Relaxed structures from a DFT study of interstitial H near the interface of amorphous ZrO2 on amorphous Al2O3

They can include metastable forms and reference structures, such as a clean host or a free molecule. Learned potentials proposed many of the starting structures, and made any amorphous part.

A periodic cell (Al104HO316Zr80, charge +1), relaxed in HSE06:
501
Lattice="11 11 0 -11 11 0 0 0 23.5601" pbc="T T T"
Al 3.281 7.128 0.078
Al 3.284 18.127 0.084
O 0.698 4.502 0.153
Zr 0.017 6.546 0.169
O 0.7 15.503 0.159
Zr 0.019 17.548 0.171
Zr 1.1 9.46 0.389
Zr -6.389 13.231 0.428
Zr 4.614 13.235 0.432
Zr 1.099 20.46 0.392
O -1.401 3.076 0.523
O -3.885 7.248 0.495
O 7.111 7.243 0.493
O -1.401 14.078 0.526
O 3.73 5.404 0.551
O -8.713 11.146 0.585
O 2.288 11.145 0.588
O 3.732 16.404 0.558
Zr -2.89 12.795 0.807
Zr 8.113 12.791 0.805
Zr 8.045 8.884 1.046
Zr -6.531 9.972 1.041
Zr 4.473 9.975 1.039
O -0.905 8.27 1.065
Zr -2.952 8.888 1.054
O -0.909 19.267 1.061
O 1.655 7.554 1.262
O 1.646 18.554 1.274
O -6.632 7.752 1.43
O 4.369 7.753 1.422
O -2.445 10.941 1.421
O 8.558 10.938 1.424
O -3.585 4.985 1.602
O -3.582 15.977 1.592
O 0.847 1.94 1.681
O -4.697 9.781 1.732
O 6.307 9.783 1.721
O 0.85 12.938 1.686
Zr -5.668 5.762 1.904
Zr 5.333 5.757 1.891
O -6.651 12.053 1.997
O 4.35 12.057 1.997
O -6.013 14.651 2.007
O 4.988 14.653 2.014
O -0.78 5.844 2.114
O -0.784 16.84 2.116
Zr -0.007 3.805 2.168
Zr -0.002 14.803 2.173
O 0.755 9.802 2.384
O 0.744 20.807 2.385
O -4.035 12.63 2.604
O 6.966 12.627 2.605
O -7.691 9.851 2.685
O 3.321 9.852 2.692
Zr -8.931 11.579 2.764
Zr 2.07 11.573 2.768
O 1.59 4.304 3.108
Zr -0.339 8.038 3.07
O -2.504 8.94 3.114
O 8.5 8.932 3.103
O 1.587 15.31 3.118
Zr -0.345 19.043 3.067
Zr 2.984 7.907 3.221
Zr 2.979 18.911 3.238
Zr -2.719 5.343 3.399
O 3.934 6.118 3.368
O -4.344 6.693 3.386
O 6.664 6.691 3.373
Zr -3.582 10.774 3.365
Zr 7.437 10.774 3.361
Zr -2.714 16.336 3.384
O 3.928 17.119 3.38
O -1.524 3.59 3.568
Zr -5.833 13.38 3.601
Zr 5.17 13.383 3.605
O -1.524 14.58 3.566
O 1.279 7.056 3.884
O 1.266 18.062 3.907
O -7.716 12.584 4.114
O 3.288 12.576 4.118
O -4.042 14.942 4.222
O 6.954 14.942 4.228
O -1.995 11.67 4.276
O 9.02 11.69 4.252
O -1.593 6.953 4.393
O -1.601 17.949 4.39
O -4.876 9.626 4.487
O 6.112 9.62 4.451
O -10.022 11.723 4.471
O 0.976 11.712 4.476
Zr 2.664 4.984 4.607
Zr 2.665 15.982 4.621
O -6.586 14.912 4.697
O 4.414 14.913 4.709
Zr -3.517 7.959 4.883
Zr 7.481 7.951 4.867
O -0.05 8.951 4.957
Zr -2.658 13.492 5.026
Zr 8.347 13.497 5.022
O -0.065 19.952 4.958
O -7.503 8.408 5.108
O 3.497 8.394 5.111
O -4.569 12.529 5.195
O 6.439 12.522 5.201
Zr 10.411 10.812 5.536
Zr -0.591 10.803 5.55
O 1.831 3.412 5.681
O -3.459 5.998 5.722
O -2.424 9.533 5.736
O 8.55 9.569 5.693
O 1.83 14.397 5.677
O -3.48 17.006 5.73
Zr -8.674 12.408 5.965
Zr 2.322 12.403 5.965
Zr -5.147 15.741 5.983
Zr 5.847 15.773 5.988
Zr -0.099 7.167 6.095
Zr -6.211 9.459 6.15
Zr 4.799 9.481 6.095
Zr -0.082 18.153 6.079
O 1.618 5.947 6.158
O 1.618 16.929 6.171
O -0.969 1.935 6.27
O -0.763 5.183 6.311
O -6.865 11.421 6.309
O 4.138 11.435 6.322
O -0.965 12.939 6.279
O -0.774 16.18 6.311
O 4.176 5.901 6.442
O 4.178 16.918 6.469
O 6.499 8.36 6.636
O -3.24 3.481 6.702
O -4.495 8.339 6.655
O -3.247 14.492 6.691
O -9.717 10.878 6.787
O 1.29 10.869 6.797
Zr 0.777 4.158 7.243
O -6.113 14.266 7.191
O 4.91 14.291 7.198
Zr 0.761 15.135 7.234
Zr -5.241 12.422 7.418
Zr 5.784 12.46 7.404
O 1.128 19.099 7.448
Zr -2.471 5.249 7.535
O 1.13 8.116 7.453
Zr -2.484 16.26 7.529
Zr 2.913 6.92 7.614
Zr -3.181 9.714 7.592
Zr 7.831 9.72 7.566
O -1.057 10.476 7.617
O 9.934 10.466 7.598
O -3.2 11.817 7.625
O 7.805 11.818 7.63
O -1.555 7.288 7.685
Zr 2.896 17.906 7.685
O -1.568 18.294 7.673
O 1.585 2.341 7.927
O 3.796 8.753 7.903
O -5.17 10.379 7.927
O 5.833 10.396 7.919
O 1.593 13.323 7.935
O -4.535 5.305 7.971
O -7.214 8.744 7.957
O -4.561 16.286 7.975
Zr -1.41 1.62 8.243
Zr -1.417 12.612 8.251
O -0.95 3.741 8.425
O -0.961 14.734 8.434
Zr 0.766 9.883 8.475
O 1.581 16.452 8.549
Zr 0.76 20.875 8.461
O 1.578 5.53 8.553
O -6.993 12.02 8.916
O 4.049 12.048 8.942
Zr -5.879 15.21 9.017
Zr 5.146 15.244 9.027
O -4.816 13.422 9.214
O 6.209 13.428 9.213
O 4.114 6.073 9.428
Zr 4.346 10.08 9.418
O 4.125 17.064 9.446
O 0.027 0.74 9.52
O 8.358 9.244 9.469
O -2.608 9.258 9.487
Zr -6.67 10.053 9.535
O 0.035 11.742 9.543
O -2.367 5.586 9.568
O -2.387 16.586 9.559
O 3.223 3.679 9.768
O -8.787 10.423 9.804
O 2.254 10.43 9.801
Zr -8.717 12.79 9.78
Zr 2.262 12.798 9.803
O 3.266 14.64 9.764
Zr -1.511 7.442 9.921
Zr -1.519 18.442 9.91
O 0.07 19.707 10.041
O -2.015 2.183 10.115
O 0.099 8.712 10.078
O -2.025 13.175 10.12
O -5.213 8.519 10.174
O 5.743 8.519 10.17
O 2.318 18.401 10.298
O 2.426 7.516 10.4
Zr 2.152 5.365 10.482
Zr 2.195 16.325 10.481
Zr -1.372 4.059 10.62
Zr -1.374 15.073 10.615
O 0.854 3.766 10.651
O -5.156 10.961 10.693
O 0.882 14.725 10.657
O 5.764 10.92 10.78
O -0.321 6.088 11.095
Zr 4.54 7.218 11.053
Zr -6.51 7.295 11.098
Zr -5.374 12.895 11.101
Zr 5.58 12.901 11.069
O 5.619 15.05 11.061
O -5.388 15.055 11.055
O -0.37 17.064 11.1
Zr -3.703 9.619 11.192
Zr 7.31 9.634 11.184
O -7.321 9.132 11.448
Zr -0.779 0.872 11.459
Zr -0.815 11.887 11.468
O -7.281 12.635 11.463
O 3.678 12.634 11.491
O -2.529 7.857 11.596
Zr 1.506 8.972 11.644
O 3.733 9.218 11.567
O -2.543 18.877 11.596
Zr 1.576 19.949 11.568
O 1.312 1.462 11.735
O 1.281 12.436 11.778
O -2.77 11.347 11.926
O 8.244 11.328 11.898
O -2.734 4.469 12.129
H 4.293 9.826 12.063
O -2.735 15.463 12.128
O 3.275 5.914 12.202
O -4.811 6.572 12.195
O 6.197 6.55 12.179
O -0.811 13.762 12.248
O 3.271 16.918 12.203
O -0.793 2.748 12.252
Al -4.453 4.84 12.266
O -0.076 10.111 12.314
Al -4.45 15.813 12.273
O -0.026 21.125 12.279
Al 0.909 3.197 12.367
Al 0.894 14.192 12.382
Al -0.217 6.278 12.874
Al -8.255 12.23 12.917
Al 2.713 12.233 12.945
O -4.535 13.119 12.928
O 6.45 13.075 12.893
Al -0.211 17.284 12.868
O 1.135 7.473 13.025
O 1.147 18.463 13.006
Al -3.432 7.352 13.118
O 6.925 9.101 13.139
Al -3.437 18.353 13.111
O 0.706 4.799 13.221
O -4.015 9.106 13.157
O 0.694 15.794 13.229
O -8.883 10.48 13.398
O 2.089 10.461 13.428
Al 8.104 12.332 13.489
Al -2.897 12.352 13.51
O 2.214 2.895 13.559
O 2.205 13.895 13.577
O -1.88 6.314 13.683
O -1.885 17.324 13.68
Al 2.784 6.571 13.818
O 4.234 11.595 13.815
O -6.758 11.652 13.835
O -1.177 11.78 13.838
O 9.822 11.753 13.823
Al 2.765 17.585 13.811
O -4.372 4.627 14.026
O -4.364 15.653 14.036
Al -2.587 4.557 14.13
O -7.44 8.189 14.133
Al -10.678 10.679 14.056
Al 0.291 10.692 14.083
Al -2.58 15.574 14.137
O 3.546 8.199 14.152
O -2.364 2.818 14.422
Al -7.422 10.018 14.431
Al -5.381 12.54 14.408
Al 5.613 12.515 14.378
O -2.359 13.839 14.444
Al 3.544 10.013 14.506
O 4.403 5.892 14.658
O -3.973 11.469 14.7
O 7.02 11.45 14.683
O 4.393 16.875 14.662
Al -4.148 9.696 14.83
Al 6.842 9.679 14.827
Al 1.514 4.071 14.854
O -4.215 7.329 14.897
O 6.781 7.349 14.896
Al 1.511 15.085 14.865
O 0.834 1.19 15.087
Al -0.796 2.117 15.075
O 0.832 12.194 15.108
Al -0.799 13.133 15.1
Al -6.086 7.544 15.187
Al 4.912 7.556 15.202
O 1.964 5.814 15.254
Al -5.58 15.64 15.299
Al 5.409 15.618 15.287
O 1.956 16.824 15.258
O -5.818 9.498 15.423
O 5.171 9.501 15.447
O -0.211 9.642 15.405
O -0.197 20.639 15.387
O -0.193 3.83 15.478
O 5.212 13.817 15.523
O -5.778 13.851 15.537
O -0.19 14.838 15.496
O -2.79 9.183 15.838
O 8.219 9.183 15.818
O -2.586 5.203 15.963
O -7.965 10.771 15.954
O 3.036 10.804 15.993
O -2.583 16.222 15.971
Al -2.812 7.314 16.092
Al -2.804 18.317 16.091
O 2.365 3.171 16.18
Al -8.832 12.316 16.232
O 2.363 14.183 16.195
Al 2.154 12.339 16.261
O -1.04 7.082 16.389
O -1.031 18.088 16.39
Al 9.309 10.419 16.536
O -1.41 12.22 16.492
O 9.592 12.217 16.477
Al -0.787 5.178 16.61
Al -1.703 10.42 16.557
Al -0.78 16.192 16.622
Al 0.032 8.457 16.696
Al 0.049 19.463 16.683
O -6.666 7.373 16.851
O 4.331 7.374 16.86
Al 2.22 6.232 16.999
Al 2.229 17.239 17.001
O -5.162 15.892 17.059
O 5.831 15.863 17.052
Al -6.666 10.31 17.17
Al 4.335 10.323 17.212
O 1.606 7.911 17.343
Al -5.524 13.435 17.309
Al 5.477 13.437 17.308
O 1.613 18.913 17.343
O -5.746 11.765 17.37
O 5.263 11.766 17.427
Al -3.377 4.647 17.5
O 0.682 5.491 17.541
O 7.226 13.844 17.517
O -3.778 13.855 17.528
Al -3.375 15.659 17.509
O 0.689 16.497 17.551
O -3.658 7.151 17.676
Al 8.477 12.647 17.741
O -3.653 18.162 17.678
O -0.664 9.706 17.822
O -2.999 10.973 17.823
O 8.008 10.964 17.812
Al -2.528 12.655 17.751
O -0.653 20.71 17.807
O -8.555 12.526 17.941
Al 2.506 3.368 17.971
Al -5.392 7.639 18.007
Al 5.61 7.637 18.013
O 2.438 12.539 17.964
Al 2.508 14.383 17.987
O -1.451 4.359 18.106
O 3.162 5.171 18.068
O -1.45 15.367 18.112
O 3.166 16.179 18.078
O -5.459 9.368 18.196
O 5.536 9.364 18.213
O -8.03 10.061 18.399
O 2.958 10.064 18.413
Al 4.871 4.984 18.627
O -6.624 14.165 18.579
O 4.374 14.168 18.584
Al 4.877 15.983 18.629
Al 2.111 8.646 18.885
Al -4.102 10.213 18.921
Al 6.901 10.22 18.917
Al 2.119 19.649 18.882
O 1.133 3.536 19.142
Al 0.111 5.038 19.225
O -3.42 5.098 19.243
O 1.134 14.544 19.155
Al 0.112 16.045 19.234
O -1.916 2.047 19.316
O -1.913 13.051 19.322
O -3.416 16.108 19.251
O -5.706 6.584 19.358
O 5.288 6.583 19.36
Al -0.332 10.372 19.434
Al -0.33 21.372 19.422
Al -3.012 6.929 19.458
Al -8.348 11.494 19.45
Al 2.648 11.498 19.468
Al -3.006 17.938 19.461
O -1.28 6.813 19.666
O -3.346 8.818 19.709
O 7.658 8.824 19.709
O -1.276 17.818 19.672
Al -2.223 3.822 19.772
O 0.647 8.968 19.84
O -10.17 11.624 19.758
O 0.826 11.625 19.773
Al -2.223 14.826 19.778
O 0.652 19.971 19.834
O 1.105 6.221 20.172
O 3.017 7.913 20.179
O 1.105 17.222 20.184
O 3.018 18.912 20.18
O -4.334 11.409 20.28
O 6.671 11.407 20.284
Al 0.968 2.302 20.398
Al 0.966 13.306 20.407
O -5.695 15.429 20.449
O -8.279 12.993 20.466
O 2.718 12.996 20.483
O 5.307 15.431 20.452
Al -0.014 7.529 20.606
O -1.584 10.783 20.576
O 9.423 10.784 20.571
Al -7.058 14.21 20.583
Al 3.944 14.212 20.588
Al -0.008 18.536 20.608
O -0.78 4.211 20.742
Al -2.777 12.273 20.717
Al 8.227 12.272 20.716
O -0.78 15.211 20.749
O -7.286 10.622 20.766
O 3.716 10.625 20.77
Al 2.668 6.3 21.015
Al 2.67 17.301 21.02
O -3.21 14.03 21.052
O 7.796 14.029 21.054
Al -5.311 6.072 21.178
Al 5.688 6.072 21.175
O -3.758 6.938 21.177
O -3.761 17.943 21.177
O 2.952 4.518 21.355
Al -3.779 8.673 21.415
Al 7.22 8.678 21.413
Al -7.065 8.87 21.392
Al 3.936 8.871 21.391
Al -5.763 11.272 21.446
Al 5.241 11.275 21.448
O 2.955 15.52 21.362
O -5.974 13.219 21.605
O 5.031 13.22 21.605
O -5.364 9.353 21.695
O 5.636 9.355 21.7
Al -4.662 14.454 21.846
Al 6.343 14.455 21.847
O -6.703 6.946 21.943
O 4.296 6.945 21.94
O 0.423 2.401 22.109
O 0.422 13.403 22.118
O 0.033 8.035 22.31
Al -1.508 10.627 22.325
Al 9.497 10.624 22.319
O 0.042 19.042 22.313
O -2.568 12.012 22.493
O 8.435 12.008 22.493
Al -0.684 3.842 22.558
O -4.646 5.06 22.597
O -2.629 9.291 22.602
O 8.375 9.29 22.597
Al -0.683 14.843 22.564
O -4.648 16.06 22.593
O 1.927 6.34 22.67
O 1.931 17.341 22.678
O -1.608 5.484 22.958
O -1.606 16.487 22.958
Al 2.465 4.54 23.123
O -7.903 8.922 23.061
O 3.095 8.924 23.056
O 0.024 10.934 23.088
Al 2.468 15.541 23.13
O 0.025 21.935 23.087
O -5.943 11.341 23.225
O 5.059 11.346 23.227
Al 1.241 1.534 23.507
O 2.74 2.771 23.453
Al -3.28 5.689 23.523
Al 1.245 12.535 23.512
O -4.453 13.688 23.51
O 6.551 13.689 23.512
O 2.742 13.772 23.459
Al -3.279 16.688 23.516

A periodic cell (Al104HO316Zr80, net moment 1 μB), relaxed in HSE06:
501
Lattice="11 11 0 -11 11 0 0 0 23.5601" pbc="T T T"
Al 3.28 7.129 0.084
Al 3.28 18.128 0.085
O 0.699 4.503 0.157
Zr 0.018 6.549 0.173
O 0.7 15.502 0.156
Zr 0.016 17.547 0.172
Zr 1.099 9.459 0.394
Zr -6.385 13.233 0.43
Zr 4.615 13.235 0.433
Zr 1.097 20.459 0.394
O -1.402 3.077 0.525
O -3.883 7.255 0.495
O 7.118 7.254 0.488
O -1.397 14.074 0.523
O 3.727 5.405 0.556
O -8.716 11.146 0.586
O 2.287 11.145 0.588
O 3.729 16.404 0.555
Zr -2.886 12.789 0.809
Zr 8.11 12.79 0.81
Zr -6.532 9.974 1.044
Zr 4.469 9.976 1.044
O -0.908 8.271 1.066
Zr -2.955 8.898 1.057
Zr 8.041 8.898 1.057
O -0.91 19.27 1.063
O 1.655 7.553 1.264
O 1.651 18.553 1.266
O -6.634 7.752 1.431
O 4.368 7.753 1.429
O -2.44 10.94 1.422
O 8.559 10.941 1.42
O -3.591 4.987 1.602
O -3.588 15.986 1.599
O 0.849 1.944 1.683
O -4.699 9.79 1.736
O 6.301 9.792 1.736
O 0.851 12.943 1.684
Zr -5.676 5.761 1.907
Zr 5.326 5.759 1.902
O -6.658 12.054 1.995
O 4.34 12.056 1.997
O -6.016 14.65 2.008
O 4.982 14.652 2.013
O -0.781 5.847 2.115
O -0.783 16.844 2.113
Zr -0.009 3.809 2.175
Zr -0.008 14.808 2.174
O 0.747 9.803 2.387
O 0.744 20.805 2.386
O -4.045 12.622 2.591
O 6.95 12.621 2.589
O -7.693 9.851 2.687
O 3.31 9.852 2.69
Zr -8.934 11.579 2.767
Zr 2.067 11.578 2.769
O 1.582 4.312 3.118
Zr -0.353 8.041 3.074
O -2.513 8.939 3.114
O 8.489 8.941 3.111
O 1.58 15.315 3.12
Zr -0.358 19.046 3.071
Zr 2.977 7.91 3.237
Zr 2.972 18.911 3.24
Zr -2.73 5.339 3.403
O 3.924 6.117 3.377
O -4.355 6.692 3.384
O 6.649 6.695 3.376
Zr -3.591 10.776 3.388
Zr 7.413 10.779 3.393
Zr -2.73 16.337 3.401
O 3.919 17.117 3.38
O -1.532 3.59 3.567
Zr -5.833 13.377 3.602
Zr 5.166 13.376 3.605
O -1.532 14.585 3.565
O 1.263 7.065 3.893
O 1.255 18.072 3.904
O -7.716 12.576 4.116
O 3.281 12.579 4.117
O -1.983 11.682 4.247
O 9.023 11.697 4.234
O -4.059 14.933 4.22
O 6.943 14.935 4.226
O -1.61 6.949 4.391
O -1.611 17.95 4.388
O -4.901 9.607 4.478
O 6.093 9.604 4.467
O -10.029 11.722 4.469
O 0.972 11.714 4.474
Zr 2.661 4.982 4.625
Zr 2.662 15.978 4.628
O -6.594 14.906 4.703
O 4.409 14.906 4.71
Zr -3.532 7.955 4.88
Zr 7.469 7.955 4.874
O -0.077 8.947 4.964
Zr -2.664 13.488 5.019
Zr 8.336 13.493 5.022
O -0.086 19.953 4.963
O -7.517 8.402 5.114
O 3.481 8.397 5.116
O -4.556 12.492 5.166
O 6.449 12.489 5.163
Zr -0.602 10.809 5.543
Zr 10.396 10.817 5.536
O 1.825 3.397 5.674
O -3.48 5.993 5.722
O -2.463 9.569 5.709
O 8.521 9.594 5.691
O 1.823 14.393 5.675
O -3.482 16.992 5.71
Zr -8.679 12.398 5.966
Zr 2.32 12.396 5.97
Zr -5.165 15.751 5.988
Zr 5.836 15.755 5.998
Zr -0.103 7.154 6.091
Zr 4.784 9.459 6.137
Zr -0.091 18.155 6.082
O 1.604 5.934 6.165
Zr -6.22 9.455 6.151
O 1.612 16.931 6.169
O -0.984 1.932 6.274
O -0.782 5.175 6.304
O -6.869 11.418 6.31
O 4.132 11.42 6.307
O -0.981 12.929 6.272
O -0.777 16.18 6.303
O 4.159 5.899 6.458
O 4.166 16.906 6.47
O 6.5 8.335 6.647
O -3.256 3.48 6.695
O -4.503 8.335 6.654
O -3.253 14.484 6.687
O -9.726 10.868 6.779
O 1.276 10.865 6.789
Zr 0.755 4.135 7.232
O -6.108 14.265 7.193
O 4.889 14.269 7.202
Zr 0.757 15.132 7.234
Zr -5.253 12.419 7.438
Zr 5.746 12.424 7.443
Zr -2.487 5.246 7.532
O 1.117 8.1 7.453
Zr -2.486 16.252 7.52
O 1.118 19.098 7.452
Zr -3.19 9.714 7.586
Zr 7.812 9.716 7.579
O -1.075 10.469 7.605
O 9.921 10.47 7.594
O -3.217 11.817 7.634
O 7.779 11.817 7.64
Zr 2.886 6.907 7.67
O -1.575 7.287 7.67
Zr 2.887 17.904 7.686
O -1.582 18.297 7.655
O 1.582 2.323 7.923
O 3.784 8.737 7.947
O -5.178 10.37 7.928
O 5.82 10.368 7.92
O 1.586 13.322 7.928
O -4.555 5.284 7.979
O -7.22 8.739 7.959
O -4.56 16.288 7.967
Zr -1.432 12.613 8.249
Zr -1.437 1.615 8.251
O -0.969 3.731 8.423
O -0.971 14.731 8.418
O 1.569 5.463 8.544
Zr 0.748 9.876 8.469
O 1.58 16.448 8.546
Zr 0.745 20.881 8.461
O -6.989 12.016 8.913
O 4.008 12.01 8.909
Zr -5.878 15.221 9.024
Zr 5.12 15.225 9.036
O -4.82 13.423 9.22
O 6.172 13.419 9.226
O 4.114 6.06 9.433
O 4.113 17.057 9.448
O 0.006 0.737 9.523
O -2.626 9.252 9.481
O 8.373 9.263 9.478
Zr 4.332 10.05 9.515
Zr -6.675 10.052 9.539
O 0.018 11.74 9.526
O -2.386 16.584 9.546
O -2.383 5.581 9.56
O 3.236 3.652 9.767
O -8.794 10.432 9.798
O 2.214 10.421 9.805
Zr -8.726 12.788 9.783
Zr 2.271 12.773 9.791
O 3.238 14.632 9.793
Zr -1.524 7.439 9.918
Zr -1.525 18.444 9.906
O 0.067 19.718 10.043
O -2.038 2.183 10.117
O 0.069 8.709 10.053
O -2.038 13.182 10.112
O -5.222 8.52 10.175
O 5.776 8.512 10.181
O 2.325 7.418 10.303
O 2.306 18.404 10.291
Zr 2.156 5.341 10.483
Zr 2.168 16.335 10.488
O 0.846 3.746 10.648
Zr -1.381 4.061 10.618
O 0.827 14.766 10.648
Zr -1.387 15.071 10.611
O -5.158 10.963 10.695
O 5.841 10.958 10.682
O -0.355 6.072 11.094
Zr -6.516 7.291 11.09
Zr 4.502 7.252 11.072
Zr -5.381 12.9 11.103
Zr 5.603 12.894 11.111
O 5.615 15.047 11.068
O -5.384 15.056 11.061
O -0.373 17.091 11.093
Zr -3.705 9.621 11.191
Zr 7.3 9.621 11.192
O -7.333 9.129 11.446
Zr -0.798 0.867 11.464
O 3.681 9.121 11.456
Zr -0.799 11.874 11.462
O -7.288 12.624 11.464
O 3.705 12.575 11.479
O -2.537 7.859 11.596
Zr 1.547 8.951 11.59
O -2.551 18.848 11.575
Zr 1.565 19.952 11.566
O 1.303 1.455 11.74
O 1.288 12.476 11.749
O -2.758 11.336 11.922
O 8.237 11.341 11.916
O -2.739 4.469 12.129
O -2.74 15.481 12.131
O 3.263 5.92 12.203
O -4.818 6.576 12.193
O 6.18 6.571 12.201
O -0.829 13.752 12.245
O 3.261 16.931 12.207
O -0.808 2.743 12.251
Al -4.457 4.845 12.269
O -0.041 10.122 12.288
Al -4.458 15.838 12.275
O -0.033 21.125 12.29
Al 0.895 3.187 12.367
Al 0.868 14.214 12.366
H 4.461 9.745 12.673
Al -0.218 6.278 12.866
Al -8.26 12.229 12.918
Al 2.715 12.267 12.946
O -4.523 13.107 12.922
O 6.456 13.098 12.929
Al -0.225 17.303 12.863
O 1.132 7.463 13.005
O 1.143 18.476 13.008
Al -3.436 7.353 13.119
Al -3.428 18.352 13.119
O 0.693 4.79 13.22
O -4.021 9.107 13.158
O 7.036 9.107 13.167
O 0.658 15.811 13.225
O -8.886 10.489 13.409
O 2.119 10.483 13.374
Al -2.877 12.347 13.504
Al 8.102 12.337 13.504
O 2.193 13.945 13.535
O 2.206 2.89 13.559
O -1.882 6.318 13.684
O -1.889 17.334 13.687
Al 2.763 6.572 13.821
O -6.753 11.656 13.832
O -1.162 11.766 13.837
O 9.821 11.758 13.84
Al 2.768 17.6 13.815
O -4.363 4.659 14.031
O 4.145 11.814 13.978
O -4.364 15.638 14.036
Al -2.581 4.566 14.131
O -7.445 8.207 14.144
Al -10.682 10.683 14.063
Al 0.333 10.685 14.057
Al -2.579 15.568 14.13
O 3.51 8.165 14.197
O -2.36 2.829 14.435
Al -7.419 10.031 14.436
Al 3.607 10.028 14.399
Al -5.367 12.537 14.401
Al 5.621 12.577 14.437
O -2.343 13.833 14.44
O 4.394 5.868 14.672
O -3.96 11.468 14.7
O 7.014 11.47 14.701
O 4.401 16.903 14.668
Al -4.136 9.696 14.83
Al 6.854 9.695 14.832
Al 1.513 4.068 14.855
O -4.212 7.341 14.907
O 6.778 7.332 14.905
Al 1.518 15.084 14.85
O 0.834 1.191 15.103
Al -0.795 2.121 15.088
O 0.867 12.198 15.069
Al -0.772 13.124 15.087
Al 4.9 7.546 15.2
Al -6.086 7.569 15.193
O 1.951 5.806 15.258
Al -5.577 15.629 15.303
Al 5.437 15.672 15.312
O 1.959 16.826 15.251
O -5.809 9.51 15.427
O 5.189 9.493 15.432
O -0.192 9.648 15.391
O -0.2 20.642 15.396
O -0.188 3.829 15.49
O -5.767 13.835 15.546
O -0.174 14.831 15.498
O 5.265 13.892 15.568
O -2.772 9.187 15.831
O 8.214 9.187 15.844
O -2.577 5.213 15.973
O 3.012 10.706 15.957
O -7.948 10.786 15.962
O -2.576 16.209 15.969
Al -2.796 7.321 16.093
Al -2.808 18.319 16.091
O 2.372 3.172 16.183
Al -8.828 12.322 16.238
Al 2.217 12.299 16.206
O 2.389 14.17 16.163
O -1.022 7.087 16.385
O -1.034 18.086 16.39
Al -1.675 10.422 16.54
Al 9.307 10.424 16.549
O -1.38 12.221 16.489
O 9.592 12.224 16.491
Al -0.776 5.184 16.614
Al -0.777 16.185 16.614
Al 0.058 8.463 16.68
Al 0.043 19.461 16.687
O -6.665 7.394 16.857
O 4.338 7.369 16.869
Al 2.229 6.231 16.997
Al 2.229 17.238 16.994
O -5.155 15.879 17.064
O 5.856 15.927 17.074
Al -6.655 10.31 17.18
Al 4.334 10.29 17.153
O 1.615 7.904 17.348
O 5.24 11.763 17.338
Al -5.51 13.43 17.319
Al 5.486 13.431 17.319
O 1.612 18.913 17.342
O -5.731 11.76 17.416
Al -3.366 4.667 17.518
O 0.691 5.489 17.549
O -3.763 13.848 17.529
Al -3.366 15.654 17.508
O 0.692 16.497 17.544
O 7.227 13.859 17.555
O -3.637 7.167 17.684
Al -2.504 12.655 17.745
O -3.646 18.154 17.683
O -0.645 9.705 17.811
O -2.977 10.974 17.816
O 8.009 10.978 17.828
Al 8.483 12.66 17.756
O -0.655 20.71 17.816
O -8.553 12.53 17.947
O 2.462 12.522 17.923
Al 2.51 3.371 17.974
Al -5.379 7.636 18.006
Al 5.619 7.64 18.013
Al 2.516 14.363 17.955
O -1.446 4.367 18.114
O 3.168 5.17 18.072
O -1.44 15.364 18.111
O 3.172 16.171 18.059
O -5.448 9.365 18.199
O 5.551 9.37 18.197
O -8.027 10.06 18.401
O 2.982 10.055 18.407
Al 4.879 4.985 18.628
O -6.618 14.165 18.585
O 4.386 14.168 18.581
Al 4.878 15.99 18.628
Al 2.126 8.646 18.881
Al -4.093 10.224 18.91
Al 6.909 10.211 18.923
Al 2.122 19.648 18.88
O 1.137 3.537 19.149
O 1.145 14.534 19.134
Al 0.119 5.042 19.231
Al 0.125 16.036 19.224
O -1.898 2.053 19.328
O -3.405 5.116 19.262
O -1.901 13.051 19.322
O -3.407 16.102 19.251
O -5.708 6.591 19.362
O 5.298 6.584 19.363
Al -0.321 10.372 19.424
Al 2.661 11.494 19.439
Al -0.326 21.371 19.429
Al -2.997 6.946 19.465
Al -8.342 11.494 19.453
Al -3.003 17.932 19.463
O -1.268 6.825 19.674
O -3.335 8.833 19.712
O 7.661 8.818 19.716
O 0.839 11.627 19.75
O -1.273 17.819 19.673
Al -2.217 3.829 19.781
O 0.662 8.973 19.84
O -10.164 11.621 19.765
Al -2.212 14.825 19.777
O 0.656 19.968 19.836
O 1.113 6.222 20.179
O 3.024 7.911 20.182
O 1.113 17.22 20.175
O 3.02 18.914 20.181
O -4.324 11.41 20.282
O 6.67 11.411 20.279
Al 0.973 2.3 20.402
Al 0.976 13.302 20.394
O 5.308 15.436 20.449
O -8.275 12.993 20.472
O 2.729 12.994 20.457
O -5.688 15.43 20.451
Al 0.001 7.537 20.61
O -1.567 10.787 20.573
O 9.423 10.783 20.574
Al -7.051 14.21 20.582
Al 3.947 14.214 20.579
Al -0.003 18.531 20.607
Al -2.766 12.273 20.715
Al 8.229 12.274 20.716
O -0.767 15.211 20.744
O -0.776 4.218 20.751
O -7.28 10.623 20.765
O 3.719 10.626 20.768
Al 2.676 6.301 21.02
O 7.792 14.03 21.05
Al 2.675 17.302 21.019
O -3.199 14.031 21.053
Al -5.305 6.078 21.174
Al 5.692 6.071 21.179
O -3.756 6.952 21.178
O -3.755 17.938 21.18
O 2.959 4.518 21.359
Al -3.775 8.685 21.415
Al 7.223 8.672 21.421
Al -7.062 8.871 21.393
Al 3.938 8.874 21.392
Al -5.756 11.274 21.446
Al 5.241 11.276 21.448
O 2.955 15.518 21.357
O -5.966 13.219 21.602
O 5.031 13.223 21.603
O -5.361 9.357 21.699
O 5.64 9.354 21.698
Al -4.653 14.454 21.847
Al 6.343 14.458 21.847
O -6.701 6.946 21.943
O 4.3 6.944 21.945
O 0.425 2.402 22.113
O 0.431 13.4 22.108
O 0.043 8.043 22.315
Al -1.5 10.628 22.322
Al 9.494 10.628 22.324
O 0.039 19.038 22.312
O -2.562 12.011 22.491
O 8.433 12.012 22.491
Al -0.682 3.844 22.565
O -4.641 5.066 22.592
O -2.624 9.296 22.602
O 8.374 9.294 22.602
Al -0.679 14.84 22.561
O -4.645 16.059 22.598
O 1.929 6.339 22.673
O 1.93 17.34 22.673
O -1.608 5.488 22.963
O -1.607 16.483 22.958
Al 2.467 4.541 23.126
O -7.902 8.923 23.059
O 3.098 8.924 23.059
O 0.028 10.938 23.09
Al 2.467 15.54 23.125
O 0.025 21.935 23.087
O -5.944 11.342 23.226
O 5.06 11.345 23.227
Al 1.243 1.536 23.511
O 2.743 2.771 23.455
Al -3.28 5.695 23.527
Al 1.245 12.534 23.51
O -4.448 13.686 23.509
O 6.55 13.693 23.51
O 2.744 13.771 23.454
Al -3.279 16.693 23.523
